Relaxed surfaces of Ag5Au4Zn2 (P-1)

Miller indices refer to the conventional cell with roughly a = 5.0 Å, b = 5.0 Å, c = 7.6 Å, alpha = 90.0°, beta = 96.3°, gamma = 80.4°. A slab's termination, or an adsorbate's site, needn't be the most stable one. Unless it was free, the lattice is the bulk crystal's, which may come from another functional.

A (021) slab (25 Ag, 20 Au and 10 Zn atoms), relaxed in r2SCAN:
55
Lattice="5.0044 0 0 2.2111 15.6466 0 0 0 23.8524" pbc="T T F"
Ag 3.244 5.761 7.129
Ag 5.43 12.682 7.136
Ag 0.717 1.393 7.157
Ag 3.216 2.906 7.232
Au 3.115 8.548 7.209
Au 5.59 9.874 7.186
Ag 5.447 15.582 7.15
Au 0.774 4.399 7.279
Zn 5.686 7.155 7.266
Zn 2.958 11.279 7.297
Au 2.907 14.139 7.264
Au 2.352 1.307 9.539
Ag 4.694 14.126 9.519
Zn 7.118 15.583 9.516
Au 4.828 2.715 9.568
Zn 2.229 4.101 9.619
Ag 4.64 5.521 9.618
Au 2.139 6.894 9.613
Ag 4.698 8.365 9.606
Ag 2.167 9.787 9.612
Ag 4.655 11.269 9.55
Au 2.201 12.699 9.606
Ag 3.96 1.205 11.904
Ag 1.424 2.648 11.926
Ag 3.892 4.091 11.948
Zn 1.355 8.374 11.929
Au 3.808 9.766 11.927
Au 6.255 11.176 11.925
Zn 3.704 12.568 11.923
Ag 6.157 13.996 11.89
Au 3.627 15.39 11.85
Au 1.432 5.552 12.002
Ag 3.906 6.947 11.963
Zn 0.619 1.194 14.234
Au 2.857 8.243 14.246
Ag 2.892 11.156 14.24
Ag 5.366 12.578 14.247
Au 2.92 14.048 14.24
Ag 5.423 15.421 14.234
Au 3.024 2.581 14.284
Au 5.5 3.989 14.313
Zn 2.946 5.359 14.337
Ag 5.369 6.817 14.333
Ag 5.408 9.673 14.302
Au 2.074 0.897 16.573
Ag 4.637 2.39 16.62
Au 2.152 6.803 16.589
Zn 2.101 9.663 16.555
Au 1.944 12.394 16.643
Zn 4.378 13.787 16.586
Ag 2.13 3.902 16.695
Ag 4.616 5.36 16.702
Ag 4.634 8.261 16.716
Au 4.473 11.068 16.666
Ag 6.819 15.181 16.723

A (1-12) slab (25 Ag, 20 Au and 10 Zn atoms), relaxed in r2SCAN:
55
Lattice="7.5272 0 0 -0.4259 10.4562 0 0 0 23.8342" pbc="T T F"
Ag 1.186 1.252 7.132
Ag 6.106 0.176 7.174
Ag 1.814 4.037 7.156
Ag 7.224 5.954 7.183
Au 2.392 6.904 7.229
Ag 5.075 7.829 7.204
Au 3.995 2.098 7.257
Au 4.539 4.968 7.288
Zn 0.332 8.711 7.339
Au 2.842 9.806 7.296
Zn 6.572 3.13 7.373
Au -0.151 10.283 9.532
Zn 2.859 0.87 9.592
Ag 5.602 1.755 9.59
Au 0.785 2.688 9.557
Ag 3.483 3.673 9.601
Ag 1.366 5.564 9.563
Zn 4.112 6.463 9.594
Au 6.67 7.53 9.615
Ag 1.979 8.362 9.615
Ag 4.582 9.417 9.554
Au 6.225 4.646 9.656
Au 4.533 0.45 11.897
Ag 7.249 1.423 11.917
Au 2.437 2.396 11.937
Zn 0.344 4.216 11.899
Au 2.92 5.277 11.93
Ag 5.727 6.154 11.946
Ag 0.817 7.148 11.888
Au 3.624 8.025 11.905
Zn 6.2 9.086 11.935
Ag 1.412 9.976 11.876
Ag 5.133 3.326 11.958
Ag 1.368 1.09 14.244
Zn 4.111 1.976 14.242
Ag 4.566 4.94 14.22
Au -0.126 5.772 14.219
Zn 2.433 6.839 14.24
Au 0.32 8.656 14.178
Ag 3.061 9.629 14.233
Au 6.186 0.158 14.277
Au 6.695 3.019 14.302
Ag 1.963 3.885 14.28
Ag 5.179 7.738 14.271
Au 3.702 3.496 16.538
Zn 6.213 4.591 16.495
Au 2.006 8.334 16.546
Zn -0.028 10.173 16.462
Au 2.975 0.748 16.577
Ag 1.469 5.473 16.63
Au 4.153 6.398 16.606
Ag 5.784 1.594 16.702
Ag 0.865 2.67 16.66
Ag 6.848 7.348 16.651
Ag 4.73 9.265 16.678

A (210) slab (25 Ag, 20 Au and 10 Zn atoms), relaxed in r2SCAN:
55
Lattice="7.5766 0 0 -0.7855 10.3987 0 0 0 23.9003" pbc="T T F"
Ag 6.022 0.377 7.208
Ag 1.145 1.389 7.229
Ag 3.877 2.314 7.187
Ag 7.006 6.106 7.202
Au 2.171 6.984 7.233
Ag 2.522 9.831 7.247
Au 6.547 3.306 7.309
Au 4.273 5.113 7.316
Au -0.148 8.92 7.317
Zn 1.582 4.256 7.413
Zn 4.807 7.944 7.372
Au 4.355 0.76 9.609
Ag 7.12 1.701 9.596
Au 2.274 2.655 9.552
Zn 4.928 3.581 9.589
Ag 5.387 6.4 9.617
Ag 0.488 7.385 9.618
Ag 3.18 8.323 9.586
Au 5.803 9.291 9.647
Zn 0.915 10.234 9.639
Au 0.037 4.553 9.706
Ag 2.682 5.498 9.698
Au 0.167 0.176 11.939
Ag 5.475 2.052 11.895
Ag 3.29 3.941 11.936
Au 1.594 8.666 11.884
Zn 4.274 9.608 11.901
Ag 2.801 1.117 11.964
Ag 0.616 3.005 12.006
Au 5.924 4.881 11.961
Zn 1.032 5.847 12
Au 3.712 6.79 12.017
Ag 6.441 7.728 11.95
Au 6.055 0.504 14.194
Ag 2.624 9.958 14.202
Zn 1.163 1.476 14.311
Au 3.817 2.402 14.349
Ag 6.547 3.356 14.304
Au 1.737 4.297 14.291
Zn 4.391 5.221 14.262
Au 7.08 6.165 14.253
Ag 2.126 7.133 14.315
Ag 4.818 8.071 14.282
Ag -0.081 9.056 14.283
Zn 4.509 0.801 16.487
Zn 0.499 7.512 16.529
Au 7.121 1.751 16.591
Au 5.454 6.536 16.583
Au 1.033 10.343 16.584
Ag 2.215 2.743 16.713
Ag 4.946 3.668 16.671
Ag 0.069 4.68 16.692
Ag 2.784 5.625 16.653
Au 3.134 8.472 16.667
Ag 5.876 9.349 16.698

A (10-3) slab (25 Ag, 20 Au and 10 Zn atoms), relaxed in r2SCAN:
55
Lattice="4.9487 0 0 2.3823 15.9568 0 0 0 23.9092" pbc="T T F"
Ag 4.237 4.333 7.132
Au 4.248 1.355 7.209
Ag 1.774 2.857 7.214
Ag 1.633 8.607 7.242
Ag 6.593 11.544 7.224
Ag 6.615 14.485 7.207
Au 4.133 10.083 7.317
Au 4.139 13.013 7.347
Zn 1.751 0.012 7.396
Au 1.816 5.753 7.406
Zn 4.113 7.247 7.362
Ag 4.951 2.944 9.542
Au 2.471 1.486 9.62
Au 4.864 5.775 9.562
Ag 4.881 8.674 9.626
Zn 4.872 11.579 9.573
Ag 2.367 13.026 9.615
Au 4.868 14.525 9.649
Ag 7.323 15.943 9.624
Zn 2.452 4.347 9.68
Ag 2.424 7.305 9.713
Au 2.42 10.18 9.69
Ag 0.741 1.457 11.935
Au 3.216 2.921 11.942
Au 5.614 10.151 11.902
Ag 5.605 13.034 11.917
Zn 5.598 15.952 11.891
Ag 0.72 4.366 11.955
Au 3.172 5.811 11.967
Ag 5.648 7.275 11.974
Zn 3.173 8.736 12.018
Ag 3.166 11.654 11.993
Au 3.157 14.538 12.007
Ag 3.964 1.427 14.196
Zn 3.937 4.385 14.23
Au 6.351 14.508 14.219
Ag 1.508 0.058 14.283
Au 1.525 2.957 14.347
Au 3.917 7.246 14.289
Ag 1.448 8.745 14.285
Au 3.903 10.163 14.26
Ag 6.403 11.663 14.294
Zn 3.898 13.11 14.336
Ag 1.437 5.787 14.367
Zn 2.276 1.485 16.547
Au 4.573 2.979 16.503
Zn 4.638 8.72 16.513
Au 4.632 11.675 16.563
Au 4.638 14.606 16.592
Ag 4.756 0.125 16.668
Ag 4.614 5.875 16.696
Au 2.141 7.377 16.7
Ag 2.156 10.204 16.702
Ag 2.178 13.144 16.686
Ag 2.152 4.399 16.777

A (10-2) slab (20 Ag, 16 Au and 8 Zn atoms), relaxed in r2SCAN with the first 16 atoms held:
44
Lattice="4.9487 0 0 1.6623 11.8243 0 0 0 26.6639" pbc="T T F"
Au 2.476 1.425 11.207
Ag 4.926 2.869 11.493
Zn 2.456 4.279 11.848
Au 4.878 5.68 11.989
Ag 2.444 7.134 12.428
Ag 4.887 8.508 12.575
Au 2.453 9.962 13.014
Zn 4.875 11.362 13.155
Ag 0.743 0.949 13.509
Au 3.193 2.392 13.796
Ag 0.72 3.818 14.079
Au 3.196 5.243 14.362
Ag 5.646 6.686 14.648
Zn 3.176 8.097 15.003
Au 5.598 9.498 15.143
Ag 3.164 10.951 15.582
Ag 0.974 5.4 7.342
Au 3.451 6.832 7.733
Ag 5.887 8.18 7.7
Au 3.405 9.633 8.058
Ag 5.888 10.933 8.246
Zn 1.737 0.445 8.701
Au 4.195 1.786 8.833
Ag 1.687 3.182 9.049
Ag 4.128 4.581 9.336
Au 1.755 6.032 9.913
Zn 4.222 7.578 10.107
Ag 1.705 8.929 10.339
Au 4.184 10.403 10.678
Ag 1.681 11.796 10.938
Ag 3.964 0.484 15.706
Au 1.526 1.986 16.154
Zn 3.904 3.421 16.297
Ag 1.383 4.798 16.669
Au 3.852 6.322 16.848
Ag 1.518 7.898 17.327
Au 4.026 9.272 17.775
Ag 1.546 10.682 17.978
Zn 2.311 0.16 18.066
Au 4.547 1.645 18.252
Ag 2.118 2.947 18.793
Ag 4.585 4.39 18.963
Au 2.127 5.847 19.209
Zn 4.653 7.068 19.18
